Relaxed structures: P-3m1 MgBe2N2(0001) on R-3 ZnGeO3(0001)

3 cells of MgBe2N2(0001) on 1 of ZnGeO3(0001), with [01-10] along [1-210]; the film is strained by −2.4% and −2.4% in the plane and +0.9% along its normal. The learned potential PET-MAD placed the film on the substrate, for up to three pairs of terminations. DFT then relaxed up to 6 Å on each side of the interface, with the rest of the substrate held and the rest of the film rigid, and the same atoms of each slab alone.

The interface (24 Be, 8 Ge, 12 Mg, 24 N, 24 O and 8 Zn atoms), relaxed in r2SCAN+rVV10:
100
Lattice="4.9655 0 0 -2.4827 4.3002 0 0 0 50.4" pbc="T T F"
Zn -2.481 4.299 6.647
O 1.858 0.025 6.924
O 4.014 1.595 6.923
O 1.577 2.681 6.927
Ge -0.001 2.866 7.883
Ge 2.482 1.433 8.041
O 0.867 1.595 9.033
O -1.532 2.75 9.035
O 0.666 4.253 9.035
Zn -2.482 4.299 9.855
Zn 0 2.867 10.749
O 1.509 0.121 11.537
O 4.107 1.246 11.537
O 1.833 2.933 11.537
Ge 2.483 1.433 12.445
Ge 0 0 12.742
O 3.342 0.187 13.651
O 0.974 1.313 13.651
O 3.132 2.8 13.651
Zn 0 2.867 14.428
Zn 2.483 1.433 15.355
O -0.65 1.5 16.133
O 1.509 2.988 16.133
O -0.859 4.113 16.133
Ge 0 0 17.041
Ge 0 2.867 17.338
O 0.65 1.367 18.247
O -1.624 3.054 18.247
O 0.974 4.179 18.247
Zn 2.482 1.433 19.013
Zn 2.48 4.299 19.949
O 1.821 0.045 20.743
O 4.01 1.555 20.743
O 1.608 2.697 20.746
Ge -0.004 2.866 21.733
Ge 2.48 1.432 21.886
O 0.913 1.636 22.857
O -1.529 2.687 22.858
O 0.605 4.274 22.858
Zn 2.48 4.3 23.305
Be 0.877 1.535 24.975
Be -1.597 2.768 24.975
Be 0.708 4.294 24.974
N 2.479 4.299 25.285
N 2.479 1.432 25.461
N -0.004 2.866 25.48
Mg 4.131 1.435 26.845
Mg 1.65 2.863 26.845
Mg -0.828 4.3 26.845
N 0.821 1.427 28.255
N 3.303 2.87 28.255
N 0.829 4.3 28.255
Be 2.478 1.433 28.728
Be -0.004 2.866 28.727
Be 2.479 4.299 28.735
Be 0.823 1.432 30.053
Be 3.306 2.865 30.053
Be 0.823 4.299 30.053
N 2.478 1.433 30.528
N -0.005 2.866 30.528
N 2.478 4.299 30.528
Mg 4.133 1.432 31.933
Mg 1.651 2.866 31.933
Mg -0.832 4.299 31.933
N 0.824 1.432 33.338
N 3.307 2.866 33.338
N 0.824 4.299 33.338
Be 2.479 1.432 33.814
Be -0.004 2.866 33.814
Be 2.479 4.299 33.814
Be 0.823 1.432 35.15
Be 3.306 2.865 35.15
Be 0.823 4.299 35.15
N 2.478 1.433 35.625
N -0.005 2.866 35.625
N 2.478 4.299 35.625
Mg 4.133 1.432 37.03
Mg 1.651 2.866 37.03
Mg -0.832 4.299 37.03
N 0.824 1.432 38.435
N 3.307 2.866 38.435
N 0.824 4.299 38.435
Be 2.479 1.432 38.911
Be -0.004 2.866 38.911
Be 2.479 4.299 38.911
Be 0.823 1.433 40.23
Be 3.306 2.866 40.23
Be 0.823 4.3 40.23
N 2.479 1.433 40.699
N -0.004 2.866 40.699
N 2.479 4.299 40.699
Mg 4.135 1.432 42.106
Mg 1.653 2.865 42.106
Mg -0.83 4.299 42.106
N 0.824 1.43 43.557
N 3.307 2.864 43.557
N 0.824 4.297 43.557
Be 2.479 1.431 43.911
Be -0.004 2.864 43.911
Be 2.479 4.298 43.911

The strained slab of P-3m1 MgBe2N2(0001) alone (24 Be, 12 Mg and 24 N atoms), relaxed in r2SCAN+rVV10:
60
Lattice="4.9655 0 0 -2.4827 4.3002 0 0 0 32" pbc="T T F"
Be 0.819 1.431 6.552
Be 3.302 2.865 6.552
Be 0.819 4.298 6.552
N 2.474 1.431 6.906
N -0.008 2.865 6.906
N 2.474 4.298 6.906
Mg 4.129 1.431 8.361
Mg 1.647 2.865 8.361
Mg -0.836 4.298 8.361
N 0.819 1.431 9.774
N 3.302 2.865 9.774
N 0.819 4.298 9.774
Be 2.474 1.431 10.248
Be -0.009 2.865 10.248
Be 2.474 4.298 10.248
Be 0.819 1.431 11.571
Be 3.301 2.865 11.571
Be 0.819 4.298 11.571
N 2.473 1.432 12.047
N -0.009 2.865 12.047
N 2.473 4.298 12.047
Mg 4.129 1.431 13.452
Mg 1.646 2.865 13.452
Mg -0.837 4.298 13.452
N 0.82 1.431 14.857
N 3.302 2.865 14.857
N 0.82 4.298 14.857
Be 2.474 1.431 15.332
Be -0.009 2.865 15.332
Be 2.474 4.298 15.332
Be 0.819 1.431 16.668
Be 3.301 2.865 16.668
Be 0.819 4.298 16.668
N 2.473 1.432 17.143
N -0.009 2.865 17.143
N 2.473 4.298 17.143
Mg 4.129 1.431 18.549
Mg 1.646 2.865 18.549
Mg -0.837 4.298 18.549
N 0.82 1.431 19.954
N 3.302 2.865 19.954
N 0.82 4.298 19.954
Be 2.474 1.431 20.429
Be -0.009 2.865 20.429
Be 2.474 4.298 20.429
Be 0.819 1.432 21.748
Be 3.301 2.865 21.748
Be 0.819 4.298 21.748
N 2.474 1.432 22.217
N -0.009 2.865 22.217
N 2.474 4.298 22.217
Mg 4.13 1.431 23.625
Mg 1.648 2.864 23.625
Mg -0.835 4.298 23.625
N 0.819 1.429 25.076
N 3.302 2.862 25.076
N 0.819 4.296 25.076
Be 2.474 1.43 25.43
Be -0.009 2.863 25.43
Be 2.474 4.296 25.43
